Relaxed point defects in Zn4In2O7 (P63/mmc)

Each is one defect in a periodic cell, named by the atoms that it adds and removes. Nearby atoms may have rearranged, and its site needn't be the most stable one. Unless it was free, the lattice is the bulk crystal's, which may come from another functional.

O in place of one Zn atom (In36O127Zn71, charge -1, atomic moments summing to 0.9 μB), loosely relaxed in r2SCAN:
234
Lattice="10.163 0 0 5.0815 8.8014 0 0 0 33.0084" pbc="T T T"
In 10.161 0.004 0.001
In 8.491 2.9 0.029
In 1.669 2.89 0.086
O 10.138 1.912 0.924
O 3.458 1.898 0.995
O 6.747 1.93 1.022
O 5.083 4.866 1.028
O 8.469 4.898 0.999
O 11.854 4.903 1.02
O 6.792 7.795 0.994
O 10.171 7.801 0.987
O 13.533 7.792 1.005
Zn 3.648 1.737 2.904
Zn 8.419 4.891 2.949
Zn 11.788 5.223 2.906
Zn 6.719 7.799 2.941
Zn 10.164 7.827 2.93
Zn 6.779 1.973 2.978
O 1.711 2.445 2.957
Zn 5.067 4.882 2.994
Zn 13.576 7.867 2.95
O 6.74 5.857 3.521
O 13.521 5.874 3.522
O 8.48 8.705 3.524
O 11.83 8.796 3.517
O 5.014 2.92 3.608
O 8.164 3.112 3.605
O 10.077 5.944 3.552
O 5.075 8.462 3.654
O 11.673 3.42 3.852
Zn 8.476 2.891 5.428
Zn 6.771 0.014 5.461
Zn 10.146 0.042 5.479
Zn 6.766 5.879 5.451
Zn 10.133 5.874 5.494
Zn 13.534 5.923 5.462
Zn 8.43 8.78 5.464
Zn 5.053 2.922 5.578
Zn 11.811 2.926 5.776
O 3.326 1.883 6.075
O 6.79 1.909 6.113
O 8.462 4.903 6.12
O 5.053 4.976 6.076
O 11.838 5.007 6.139
O 6.798 7.806 6.131
O 10.137 7.845 6.094
O 13.491 7.836 6.13
O 10.076 1.934 6.152
O 5.027 2.947 7.911
O 11.821 2.97 7.993
In 8.443 4.871 8.245
In 10.123 7.842 8.226
In 3.349 1.985 8.335
In 6.716 1.965 8.275
In 10.14 1.964 8.35
In 5.046 4.9 8.253
In 11.827 4.935 8.31
In 6.77 7.812 8.262
In 13.518 7.852 8.262
O 10.156 0 8.36
O 3.36 0.028 8.535
O 6.732 0.007 8.517
O 8.425 2.918 8.539
O 6.751 5.853 8.475
O 10.113 5.889 8.48
O 13.534 5.897 8.542
O 3.35 2.032 10.476
O 6.669 1.993 10.473
O 10.193 1.977 10.51
O 5.052 4.837 10.462
O 8.437 4.891 10.509
O 11.82 4.862 10.491
O 6.736 7.82 10.504
O 10.127 7.826 10.504
O 13.54 7.862 10.511
Zn 6.73 0.003 10.985
Zn 10.152 -0.001 11.034
Zn 8.414 2.946 10.985
Zn 6.742 5.854 10.995
Zn 10.111 5.884 11.001
Zn 13.539 5.883 10.978
Zn 8.437 8.787 10.988
Zn 5.04 2.955 11.096
Zn 11.836 2.97 11.105
O 3.357 0.015 12.967
O 6.747 0.015 12.971
O 10.137 0.018 13.005
O 5.052 2.936 13.041
O 8.443 2.934 12.963
O 11.84 2.94 13.049
O 6.734 5.874 12.979
O 10.137 5.876 12.985
O 13.522 5.872 12.957
Zn 3.372 1.937 13.537
Zn 6.765 1.955 13.512
Zn 10.125 1.969 13.517
Zn 5.043 4.91 13.517
Zn 8.436 4.903 13.484
Zn 11.826 4.915 13.517
Zn 6.747 7.833 13.497
Zn 10.134 7.838 13.492
Zn 13.516 7.835 13.485
O 3.375 1.95 15.491
O 6.763 1.957 15.471
O 10.148 1.962 15.478
O 5.059 4.891 15.472
O 8.46 4.891 15.457
O 11.842 4.898 15.476
O 6.771 7.83 15.465
O 10.143 7.828 15.462
O 13.531 7.822 15.455
In 6.762 -0.001 16.488
In 10.15 0.003 16.485
In 5.069 2.934 16.5
In 8.459 2.938 16.501
In 11.845 2.938 16.502
In 6.767 5.872 16.477
In 10.149 5.872 16.495
In 13.534 5.873 16.501
In 8.46 8.8 16.513
O 8.457 0.975 17.531
O 3.374 3.914 17.543
O 6.768 3.921 17.519
O 8.46 6.843 17.547
O 5.077 6.852 17.514
O 11.842 6.855 17.547
O 1.683 0.981 17.55
O 5.079 0.975 17.551
O 10.156 3.917 17.551
Zn 5.09 6.845 19.449
Zn 1.716 0.972 19.497
Zn 5.091 0.965 19.5
Zn 8.448 0.961 19.474
Zn 3.382 3.905 19.489
Zn 6.78 3.915 19.455
Zn 10.184 3.907 19.499
Zn 8.491 6.839 19.498
Zn 11.85 6.846 19.497
O 5.094 2.94 20.003
O 8.462 2.925 20
O 3.404 5.869 19.997
O 6.769 5.859 20.02
O 5.078 8.791 20.003
O 1.709 2.929 20.083
O 10.17 5.858 20.064
O 8.479 8.792 20.06
O 11.862 8.796 20.075
Zn 5.1 2.935 21.944
Zn 8.478 2.908 21.94
Zn 3.407 5.866 21.938
Zn 5.092 8.796 21.942
Zn 10.159 5.835 22.039
Zn 6.783 5.859 21.963
Zn 8.468 8.781 22.035
Zn 11.857 8.786 22.046
Zn 1.688 2.904 22.054
O 1.655 0.926 22.541
O 5.084 1.034 22.53
O 10.112 3.865 22.538
O 3.476 3.951 22.548
O 8.429 6.805 22.538
O 11.914 6.795 22.527
O 8.529 0.99 22.556
O 6.797 3.897 22.566
O 5.09 6.846 22.567
O 1.731 2.932 24.388
O 11.863 8.788 24.412
O 10.172 5.849 24.455
O 8.487 8.79 24.464
In 8.48 0.952 24.724
In 3.419 3.915 24.716
In 6.814 3.891 24.704
In 5.102 6.845 24.706
In 11.86 6.835 24.74
In 1.724 0.985 24.758
In 5.097 0.97 24.75
In 10.2 3.895 24.754
In 8.491 6.838 24.765
O 6.791 5.851 24.898
O 0.027 -0.001 24.992
O 5.11 2.929 24.969
O 8.504 2.91 24.992
O 3.404 5.873 24.971
O 5.095 0.912 26.901
O 8.42 0.914 26.919
O 1.765 1.013 26.906
O 3.359 3.875 26.908
O 6.798 3.902 26.945
O 10.241 3.934 26.903
O 5.103 6.819 26.947
O 8.524 6.862 26.912
O 11.814 6.857 26.895
Zn 5.094 2.935 27.441
Zn 8.47 2.897 27.437
Zn 3.397 5.848 27.44
Zn 5.082 8.765 27.438
Zn 3.407 -0.001 27.53
Zn 6.779 5.839 27.467
Zn 10.177 5.863 27.535
Zn 11.852 8.769 27.537
Zn 1.723 2.942 27.551
O 5.093 2.921 29.409
O 8.506 2.917 29.396
O 3.398 5.848 29.409
O 6.801 5.855 29.429
O 5.107 8.798 29.399
O 1.707 2.926 29.478
O 10.178 5.858 29.464
O 8.48 8.794 29.459
O 11.864 8.779 29.465
Zn 1.696 0.974 30.018
Zn 5.097 0.982 29.997
Zn 8.5 0.964 29.983
Zn 3.411 3.9 30.024
Zn 6.812 3.891 29.976
Zn 10.17 3.898 30.023
Zn 5.102 6.836 29.972
Zn 8.471 6.836 29.993
Zn 11.89 6.825 30.01
O 8.436 0.945 31.913
O 1.733 0.953 31.944
O 5.095 0.958 31.926
O 6.793 3.888 31.929
O 10.177 3.919 31.95
O 5.084 6.833 31.928
O 8.472 6.824 31.926
O 11.868 6.82 31.94
O 3.377 3.884 31.97
In 8.476 8.769 32.944
In 5.099 2.918 32.962
In 3.396 5.849 32.981
In 6.776 5.848 32.98
In 10.161 5.846 32.951
In 11.864 8.787 32.968

O in place of one In atom (In35O127Zn72, charge +2, atomic moments summing to 2.7 μB), loosely relaxed in r2SCAN:
234
Lattice="10.163 0 0 5.0815 8.8014 0 0 0 33.0084" pbc="T T T"
In 8.528 2.814 0.129
In 1.68 2.864 0.104
In 13.47 5.8 0.094
O 5.48 8.084 0.051
O 6.58 7.718 0.889
O 5.119 4.902 0.974
O 10.095 7.79 1.017
O 3.443 1.91 1.05
O 6.737 1.915 1.058
O 11.812 4.85 1.084
O 8.504 4.857 1.054
O 13.352 7.668 1.071
O 10.19 2.11 1.328
Zn 5.062 4.859 2.938
Zn 3.39 1.95 2.989
Zn 6.704 1.938 2.994
Zn 8.455 4.9 3.004
Zn 11.819 4.905 3.032
Zn 6.65 7.839 3.03
Zn 10.106 7.783 2.968
Zn 13.506 7.829 2.962
Zn 10.131 2.019 3.26
O 6.738 5.894 3.44
O 8.371 8.755 3.441
O 1.757 2.967 3.5
O 8.337 2.978 3.486
O 3.383 5.85 3.48
O 15.163 8.713 3.52
O 11.785 8.777 3.507
O 5.047 2.948 3.571
O 10.129 5.863 3.601
O 10.126 1.974 5.326
Zn 6.727 5.865 5.405
Zn 13.539 5.876 5.423
Zn 8.433 8.782 5.409
Zn 11.8 8.79 5.45
Zn 10.099 0.003 5.515
Zn 1.693 2.931 5.513
Zn 5.047 2.922 5.546
Zn 8.398 2.931 5.501
Zn 10.131 5.852 5.576
O 3.352 1.889 6.011
O 6.74 1.905 6.027
O 8.348 4.886 6.011
O 11.911 4.885 6.017
O 6.764 7.791 6.011
O 13.462 7.793 6.043
O 5.054 4.959 6.053
O 10.106 7.878 6.052
O 10.122 0.225 7.824
O 8.623 2.807 7.896
O 11.628 2.81 7.885
O 10.128 5.827 7.911
O 5.038 2.934 7.977
In 3.294 1.979 8.191
In 6.788 1.986 8.201
In 8.429 4.807 8.194
In 11.827 4.808 8.197
In 5.043 4.916 8.217
In 10.117 7.8 8.223
In 6.682 7.867 8.159
In 13.56 7.875 8.184
O 3.333 0.006 8.493
O 6.736 0.009 8.489
O 6.771 5.893 8.477
O 13.482 5.897 8.488
In 10.13 1.931 8.901
O 3.322 2.046 10.373
O 6.76 2.046 10.377
O 8.49 4.827 10.371
O 11.765 4.827 10.372
O 5.046 4.858 10.412
O 10.123 7.742 10.419
O 6.648 7.887 10.383
O 13.601 7.896 10.392
O 10.129 1.972 10.893
Zn 6.74 5.887 10.899
Zn 13.515 5.891 10.897
Zn 8.419 8.793 10.9
Zn 11.831 8.797 10.904
Zn 5.038 2.954 11.002
Zn 10.128 5.842 11.03
Zn 1.786 3.022 11.182
Zn 8.308 3.018 11.172
Zn 5.049 8.68 11.207
O 3.352 0.003 12.872
O 6.744 0.002 12.874
O 5.049 2.924 12.946
O 6.762 5.868 12.876
O 13.509 5.876 12.871
O 10.136 5.861 12.972
O 8.405 2.946 13.075
O 11.858 2.957 13.086
O 15.213 8.777 13.111
Zn 3.384 1.918 13.532
Zn 6.709 1.916 13.531
Zn 10.129 1.969 13.54
Zn 5.049 4.904 13.477
Zn 8.43 4.915 13.541
Zn 11.846 4.938 13.55
Zn 6.78 7.794 13.527
Zn 10.127 7.841 13.471
Zn 13.478 7.795 13.53
O 5.07 4.902 15.431
O 10.156 7.843 15.427
O 3.397 1.947 15.467
O 6.757 1.949 15.466
O 10.156 1.975 15.486
O 8.465 4.903 15.479
O 11.861 4.913 15.486
O 6.792 7.823 15.466
O 13.523 7.817 15.469
In 3.4 0.01 16.514
In 6.76 0.009 16.506
In 10.161 0.009 16.487
In 5.079 2.938 16.486
In 8.467 2.944 16.511
In 11.857 2.945 16.499
In 6.773 5.875 16.506
In 10.163 5.883 16.5
In 13.55 5.876 16.534
O 1.706 0.994 17.525
O 8.457 0.986 17.527
O 3.398 3.901 17.539
O 6.766 3.911 17.525
O 5.089 6.858 17.514
O 8.49 6.861 17.531
O 11.834 6.871 17.549
O 5.089 0.989 17.574
O 10.174 3.933 17.57
Zn 1.756 1.022 19.465
Zn 5.137 1.01 19.532
Zn 8.468 1.009 19.468
Zn 3.426 3.878 19.489
Zn 6.802 3.897 19.469
Zn 10.222 3.948 19.526
Zn 5.118 6.859 19.465
Zn 8.542 6.878 19.469
Zn 11.846 6.894 19.492
O 0.03 0.046 19.919
O 3.395 5.87 19.897
O 6.837 5.87 19.923
O 3.42 0.018 20.033
O 8.496 2.951 20.034
O 6.815 0.023 20.123
O 1.736 2.941 20.12
O 5.123 2.958 20.12
O 10.19 5.9 20.132
Zn 10.198 0.143 21.828
Zn 6.924 5.813 21.835
Zn 13.476 5.825 21.806
Zn 8.504 2.952 21.978
Zn 8.473 8.784 21.977
Zn 6.804 0.005 22.098
Zn 5.103 2.949 22.097
Zn 1.731 2.951 22.097
Zn 10.199 5.887 22.111
O 5.119 6.863 22.119
O 1.699 0.905 22.612
O 5.041 0.945 22.578
O 8.583 1.016 22.608
O 10.157 3.9 22.575
O 3.429 4.024 22.598
O 6.866 3.978 22.615
O 11.977 6.819 22.606
O 8.409 6.868 22.632
In 5.088 6.832 24.118
O 6.823 0.011 24.513
O 1.761 2.921 24.503
O 5.11 2.95 24.504
O 10.197 5.914 24.507
In 1.675 0.944 24.788
In 5.099 0.975 24.782
In 8.557 0.959 24.79
In 10.219 3.931 24.77
In 3.427 3.984 24.814
In 6.803 3.962 24.807
In 8.431 6.797 24.822
In 11.94 6.839 24.829
O 8.505 2.943 25.03
O 5.11 8.603 25.05
O 3.583 5.977 25.138
O 6.615 5.953 25.064
O 8.482 8.777 25.085
O 10.263 3.95 26.933
O 1.695 1.05 26.968
O 5.161 1.007 26.957
O 8.474 0.952 26.968
O 3.414 3.878 26.962
O 6.764 3.886 26.991
O 8.53 6.76 27
O 11.84 6.866 26.979
Zn 8.486 8.791 27.438
Zn 0.032 0.023 27.475
Zn 8.51 2.934 27.45
Zn 6.809 5.828 27.53
Zn 3.424 5.878 27.491
O 5.13 6.857 27.512
Zn 6.813 0.015 27.561
Zn 1.727 2.949 27.572
Zn 5.098 2.937 27.566
Zn 10.205 5.848 27.598
O 8.525 2.926 29.421
O 8.497 8.776 29.42
O 10.204 0.097 29.509
O 1.727 2.945 29.514
O 5.092 2.919 29.516
O 3.395 5.846 29.532
O 10.192 5.838 29.547
O 11.905 8.784 29.508
O 6.826 5.819 29.578
Zn 5.12 6.893 29.604
Zn 1.736 0.976 30.033
Zn 5.111 0.955 29.974
Zn 6.833 3.849 30.005
Zn 8.494 6.831 30.007
Zn 11.893 6.825 30.035
Zn 8.534 0.998 30.05
Zn 3.403 3.912 30.078
Zn 10.191 3.872 30.077
O 5.129 0.95 31.926
O 1.916 1.076 31.939
O 8.304 1.051 31.941
O 6.82 3.793 31.964
O 10.165 3.822 32.027
O 3.401 3.926 32.032
O 8.456 6.822 31.987
O 11.845 6.788 31.979
O 5.271 7.06 32.16
In 3.46 0.015 32.912
In 6.894 5.651 32.942
In 5.095 2.888 32.981
In 10.173 5.816 32.997
In 11.86 8.76 33.005

Zn in place of one O atom (In36O125Zn73, charge +2), loosely relaxed in r2SCAN:
234
Lattice="10.163 0 0 5.0815 8.8014 0 0 0 33.0084" pbc="T T T"
O 5.089 4.895 0.937
O 3.398 1.954 0.967
O 6.77 1.953 0.951
O 10.161 1.957 0.963
O 8.463 4.899 0.952
O 11.859 4.901 0.967
O 6.779 7.816 0.952
O 10.165 7.827 1.018
O 13.546 7.822 0.951
Zn 3.394 1.919 2.882
Zn 6.735 1.913 2.861
Zn 10.147 1.957 2.882
Zn 5.077 4.889 2.851
Zn 8.479 4.924 2.863
Zn 11.827 4.918 2.882
Zn 6.805 7.821 2.864
Zn 13.493 7.815 2.861
Zn 10.146 7.821 2.954
O 1.698 2.94 3.415
O 8.439 2.94 3.404
O 15.232 8.782 3.405
O 5.074 2.942 3.479
O 3.389 5.863 3.478
O 6.762 5.864 3.475
O 3.364 0.005 3.565
O 6.775 0.003 3.554
O 10.152 5.851 3.564
Zn 1.886 3.047 5.292
Zn 8.213 3.053 5.271
Zn 5.057 8.522 5.271
Zn 5.07 2.958 5.404
Zn 3.402 5.85 5.403
Zn 6.745 5.851 5.399
Zn 10.149 5.867 5.518
Zn 8.462 8.792 5.518
Zn 11.821 8.78 5.504
O 10.144 7.814 6.034
O 3.406 2.031 6.052
O 6.725 2.013 6.054
O 5.07 4.885 6.097
O 8.367 4.863 6.051
O 11.93 4.872 6.051
O 6.706 7.752 6.051
O 13.576 7.755 6.054
Zn 10.135 1.944 6.51
O 3.343 0.012 8.031
O 10.145 0.377 8.027
O 8.783 2.732 8.027
O 11.51 2.738 8.031
O 10.145 5.824 8.024
O 6.784 0.004 8.066
In 3.276 2.001 8.211
In 6.853 1.995 8.212
In 8.457 4.772 8.209
In 11.837 4.776 8.211
In 5.069 4.885 8.234
In 6.668 7.876 8.208
In 13.626 7.873 8.214
In 10.142 7.811 8.254
O 5.066 2.884 8.498
O 6.801 5.885 8.498
O 13.498 5.882 8.499
In 10.147 1.952 9.372
O 3.249 1.948 10.39
O 6.874 1.949 10.392
O 8.51 4.775 10.393
O 11.776 4.777 10.391
O 10.14 7.812 10.405
O 6.697 7.919 10.392
O 13.596 7.913 10.394
O 5.069 4.883 10.453
Zn 5.058 2.922 10.928
Zn 6.77 5.867 10.925
Zn 13.527 5.854 10.929
Zn 6.779 0.002 11.034
Zn 10.139 5.841 11.044
Zn 8.434 8.801 11.041
O 10.141 1.944 11.317
Zn 1.884 3.045 11.328
Zn 8.231 3.046 11.334
Zn 5.061 8.541 11.333
O 5.071 2.902 12.886
O 6.79 5.877 12.887
O 13.517 5.875 12.886
O 10.152 5.874 12.972
O 8.468 8.792 12.97
O 11.837 8.791 12.965
O 1.768 2.977 13.202
O 8.377 2.978 13.206
O 5.074 8.7 13.205
Zn 5.071 4.884 13.517
Zn 3.448 1.923 13.633
Zn 6.701 1.923 13.627
Zn 10.158 1.953 13.586
Zn 8.447 4.956 13.635
Zn 11.858 4.959 13.632
Zn 6.821 7.772 13.634
Zn 10.152 7.822 13.596
Zn 13.485 7.775 13.626
O 3.407 1.934 15.546
O 6.744 1.934 15.538
O 10.163 1.956 15.514
O 5.073 4.885 15.453
O 8.477 4.919 15.545
O 11.847 4.918 15.545
O 6.805 7.815 15.545
O 10.156 7.82 15.519
O 13.516 7.807 15.537
In 10.161 0.003 16.557
In 5.076 2.933 16.586
In 8.47 2.932 16.558
In 11.855 2.934 16.566
In 6.774 5.867 16.574
In 10.163 5.876 16.62
In 13.547 5.864 16.585
In 8.477 8.797 16.621
In 11.845 8.795 16.6
O 1.689 0.984 17.596
O 5.085 0.973 17.617
O 8.471 0.979 17.574
O 3.389 3.913 17.582
O 6.773 3.916 17.555
O 10.165 3.904 17.597
O 5.084 6.842 17.554
O 8.47 6.846 17.618
O 11.853 6.852 17.616
Zn 8.459 0.972 19.531
Zn 6.783 3.916 19.508
Zn 5.089 6.85 19.507
Zn 1.71 0.986 19.565
Zn 5.093 0.967 19.58
Zn 3.386 3.91 19.553
Zn 10.182 3.915 19.566
Zn 8.489 6.852 19.579
Zn 11.852 6.857 19.578
O 5.097 2.948 20.019
O 8.463 2.934 20.021
O 3.409 5.873 20.018
O 6.766 5.862 20.033
O 5.08 8.795 20.021
O 3.394 0.003 20.097
O 6.79 0.007 20.108
O 1.712 2.94 20.11
O 10.172 5.865 20.097
Zn 0.009 0.01 21.969
Zn 5.104 2.948 21.968
Zn 8.48 2.935 21.969
Zn 3.412 5.881 21.967
Zn 6.786 5.873 21.981
Zn 3.385 0.001 22.081
Zn 6.793 0.01 22.086
Zn 1.69 2.927 22.088
Zn 10.164 5.853 22.08
O 5.09 1.051 22.545
O 11.924 6.814 22.543
O 1.651 0.944 22.557
O 8.539 1.018 22.579
O 6.797 3.915 22.583
O 10.115 3.882 22.558
O 3.481 3.966 22.563
O 8.429 6.818 22.554
O 5.096 6.862 22.583
O 6.79 0.009 24.43
O 1.733 2.953 24.409
O 3.405 0.007 24.475
O 10.181 5.872 24.469
In 8.483 0.986 24.746
In 3.425 3.934 24.727
In 6.808 3.918 24.719
In 5.105 6.872 24.719
In 1.722 1.004 24.769
In 5.1 0.987 24.761
In 10.2 3.916 24.77
In 8.49 6.853 24.774
In 11.873 6.856 24.756
O 0.024 0.024 25.035
O 5.113 2.945 25.012
O 8.5 2.943 25.038
O 3.414 5.891 25.013
O 6.788 5.875 24.96
O 5.097 0.924 26.92
O 8.418 0.947 26.947
O 1.773 1.028 26.926
O 3.357 3.893 26.929
O 10.247 3.953 26.927
O 8.533 6.881 26.93
O 11.818 6.886 26.917
O 6.792 3.928 26.985
O 5.105 6.85 26.984
Zn 0.001 0.001 27.427
Zn 5.092 2.943 27.42
Zn 8.472 2.933 27.426
Zn 3.4 5.871 27.419
Zn 3.415 0.012 27.524
Zn 1.725 2.951 27.54
Zn 6.791 5.876 27.455
Zn 10.189 5.884 27.524
Zn 11.855 8.799 27.54
O 0.016 0.021 29.405
O 5.082 2.929 29.405
O 8.497 2.934 29.404
O 6.801 5.88 29.436
O 13.548 5.868 29.404
O 3.396 0.007 29.469
O 6.778 -0.001 29.487
O 1.7 2.936 29.484
O 10.174 5.87 29.469
Zn 8.489 0.986 29.939
Zn 3.407 3.919 29.94
Zn 6.79 3.91 29.892
Zn 5.088 6.854 29.891
Zn 1.692 0.977 29.956
Zn 5.087 1.001 29.957
Zn 10.162 3.911 29.955
Zn 8.474 6.848 29.954
Zn 11.882 6.836 29.959
O 1.7 0.982 31.918
O 5.081 0.975 31.917
O 8.475 0.983 31.903
O 3.39 3.914 31.905
O 6.783 3.907 31.877
O 10.168 3.918 31.917
O 11.853 6.849 31.918
O 5.08 6.856 31.876
O 8.487 6.858 31.916
In 0.003 0.002 32.907
In 3.394 0.001 32.925
In 6.774 0.001 32.907
In 1.696 2.937 32.919
In 5.086 2.938 32.899
In 8.471 2.938 32.906
In 3.393 5.871 32.9
In 6.776 5.869 32.874
In 10.165 5.874 32.926

Zn in place of one O atom (In36O125Zn73, charge +4), loosely relaxed in r2SCAN:
234
Lattice="10.163 0 0 5.0815 8.8014 0 0 0 33.0084" pbc="T T T"
In 8.477 8.783 -0.001
O 6.82 1.993 0.934
O 3.364 1.982 0.956
O 5.101 4.885 0.996
O 6.746 7.789 0.958
O 10.17 7.802 1.017
O 13.573 7.811 0.98
O 8.639 4.72 1.086
O 11.721 4.76 1.11
Zn 10.16 3.885 2.122
Zn 3.357 1.973 2.91
Zn 6.751 1.974 2.891
Zn 6.754 7.828 2.918
Zn 13.527 7.835 2.934
Zn 5.073 4.859 2.952
Zn 10.137 7.836 2.962
Zn 8.244 5.018 3.129
Zn 12.024 5.035 3.201
O 8.546 2.988 3.333
O 11.716 2.987 3.307
O 3.351 0.016 3.432
O 6.764 0.02 3.436
O 5.059 2.917 3.467
O 10.135 5.808 3.473
O 3.479 5.93 3.534
O 6.658 5.932 3.539
O 5.066 8.662 3.491
Zn 10.125 1.752 3.559
Zn 6.765 0.007 5.41
Zn 8.445 8.794 5.409
O 10.146 1.916 5.53
Zn 5.063 2.922 5.468
Zn 8.461 2.927 5.543
Zn 11.829 2.923 5.544
Zn 3.419 5.894 5.543
Zn 6.712 5.877 5.544
Zn 10.133 5.854 5.516
Zn 5.071 8.725 5.584
O 3.352 1.929 5.938
O 6.77 1.936 5.948
O 8.412 4.874 5.905
O 11.874 4.878 5.873
O 5.06 4.864 6.003
O 6.801 7.826 6.02
O 13.49 7.838 6.019
O 10.145 7.864 5.966
O 11.652 2.84 7.841
O 10.144 0.18 7.887
O 8.628 2.832 7.857
O 10.139 5.834 7.877
O 5.053 2.879 8.001
O 6.765 5.854 8.048
O 13.508 5.863 8.039
In 3.293 1.969 8.16
In 6.817 1.974 8.164
In 8.454 4.818 8.197
In 11.824 4.823 8.19
In 5.053 4.855 8.242
In 6.704 7.84 8.22
In 10.138 7.81 8.169
In 13.577 7.849 8.218
O 3.352 0.001 8.393
O 6.76 0.003 8.394
In 10.146 1.947 8.841
O 3.316 2.021 10.342
O 6.782 2.025 10.344
O 8.45 4.841 10.342
O 11.815 4.841 10.337
O 5.049 4.876 10.377
O 10.135 7.748 10.369
O 6.676 7.802 10.38
O 13.594 7.806 10.377
O 10.135 1.948 10.833
Zn 8.443 8.784 10.922
Zn 11.823 8.789 10.92
Zn 5.049 2.917 10.991
Zn 6.743 5.851 10.998
Zn 10.132 5.853 11.015
Zn 13.519 5.854 10.993
Zn 1.786 2.998 11.172
Zn 8.321 2.993 11.17
Zn 5.052 8.658 11.189
O 5.051 2.92 12.925
O 10.133 5.85 12.942
O 6.756 5.856 12.93
O 13.512 5.853 12.922
O 8.44 8.797 12.876
O 11.828 8.798 12.873
O 8.415 2.945 13.064
O 11.854 2.945 13.066
O 15.216 8.766 13.082
Zn 5.05 4.884 13.54
Zn 10.133 7.828 13.513
Zn 3.386 1.918 13.558
Zn 6.714 1.92 13.56
Zn 10.13 1.957 13.57
Zn 8.438 4.908 13.591
Zn 11.822 4.91 13.585
Zn 6.784 7.804 13.562
Zn 13.479 7.796 13.551
O 10.158 7.822 15.45
O 3.388 1.941 15.487
O 6.758 1.943 15.486
O 10.159 1.958 15.503
O 5.073 4.89 15.471
O 8.467 4.9 15.509
O 11.849 4.907 15.502
O 6.789 7.82 15.489
O 13.521 7.812 15.477
In 3.39 -0.001 16.542
In 10.162 0.001 16.514
In 1.693 2.932 16.531
In 5.076 2.929 16.538
In 8.466 2.932 16.544
In 6.775 5.87 16.546
In 10.165 5.88 16.541
In 13.54 5.873 16.537
In 11.844 8.792 16.528
O 8.465 0.961 17.545
O 3.38 3.917 17.55
O 6.77 3.911 17.543
O 5.072 6.856 17.536
O 1.696 0.981 17.584
O 5.084 0.961 17.565
O 10.177 3.921 17.56
O 8.487 6.859 17.565
O 11.848 6.858 17.596
Zn 1.722 1.001 19.541
Zn 5.108 0.955 19.51
Zn 8.478 0.958 19.486
Zn 3.378 3.937 19.493
Zn 6.793 3.918 19.494
Zn 10.223 3.947 19.5
Zn 5.081 6.881 19.476
Zn 8.531 6.882 19.507
Zn 11.863 6.875 19.555
O 6.791 5.911 19.949
O 5.073 2.935 19.957
O 8.512 2.928 19.951
O 0.012 0.007 20.082
O 3.414 0.012 20.122
O 6.801 0.022 20.143
O 1.721 2.958 20.146
O 3.415 5.886 20.073
O 10.181 5.878 20.129
Zn 4.998 2.89 21.866
Zn 8.61 2.877 21.858
Zn 6.802 6.005 21.854
Zn 0.022 0.024 22.024
Zn 3.418 5.878 22.013
Zn 3.404 0.004 22.087
Zn 6.804 0.021 22.111
Zn 1.709 2.948 22.114
Zn 10.165 5.852 22.097
O 6.802 3.928 22.18
O 1.686 0.962 22.624
O 5.094 1.07 22.641
O 11.913 6.821 22.612
O 8.54 1.048 22.665
O 3.497 3.947 22.661
O 10.113 3.881 22.656
O 5.138 6.847 22.657
O 8.42 6.818 22.652
In 6.826 3.924 24.178
O 6.807 0.027 24.612
O 1.736 2.979 24.609
O 3.435 0 24.689
O 10.169 5.858 24.681
In 1.722 0.999 24.809
In 5.118 1.054 24.839
In 8.488 1.055 24.85
In 3.492 3.894 24.833
In 5.164 6.826 24.799
In 11.883 6.851 24.791
In 10.146 3.884 24.87
In 8.442 6.82 24.853
O 0.011 0.007 25.055
O 3.433 5.875 25.083
O 5.304 3.046 25.151
O 8.331 3.045 25.174
O 6.794 5.68 25.152
O 5.105 0.947 27.008
O 1.758 1.018 27.008
O 3.383 3.867 27.026
O 8.534 6.884 27.021
O 11.825 6.884 26.988
O 8.459 0.974 27.057
O 10.232 3.916 27.051
O 5.124 6.865 27.073
Zn 3.398 5.875 27.42
Zn 0.03 0.014 27.478
Zn 5.135 2.939 27.489
Zn 8.484 2.943 27.539
Zn 6.815 5.876 27.502
Zn 3.42 0.018 27.562
Zn 6.782 0 27.568
Zn 1.737 2.935 27.6
O 6.815 3.924 27.58
Zn 10.191 5.883 27.564
O 13.538 5.876 29.42
O 0.032 0.02 29.499
O 5.037 2.876 29.521
O 6.811 5.965 29.533
O 3.396 0.002 29.551
O 1.731 2.927 29.594
O 8.548 2.9 29.62
O 10.186 5.852 29.56
O 11.88 8.792 29.559
Zn 6.767 3.945 29.719
Zn 5.082 6.839 29.826
Zn 8.505 0.958 29.943
Zn 3.452 3.951 29.898
Zn 1.708 0.962 29.986
Zn 5.092 0.978 30.008
Zn 10.197 3.896 29.976
Zn 8.483 6.849 29.994
Zn 11.893 6.831 29.983
O 6.705 3.981 31.828
O 5.049 6.764 31.841
O 3.45 3.993 31.912
O 1.609 0.993 32.032
O 5.082 0.952 31.992
O 8.564 0.978 32.012
O 10.191 3.803 32.028
O 8.468 6.805 31.999
O 11.885 6.801 31.987
In 8.316 2.983 32.658
In 1.854 2.977 32.756
In 5.08 8.613 32.802
In 5.097 2.939 32.928
In 6.73 5.862 32.866
In 10.175 5.895 32.919
In 3.417 5.868 32.969
In 11.858 8.79 32.991
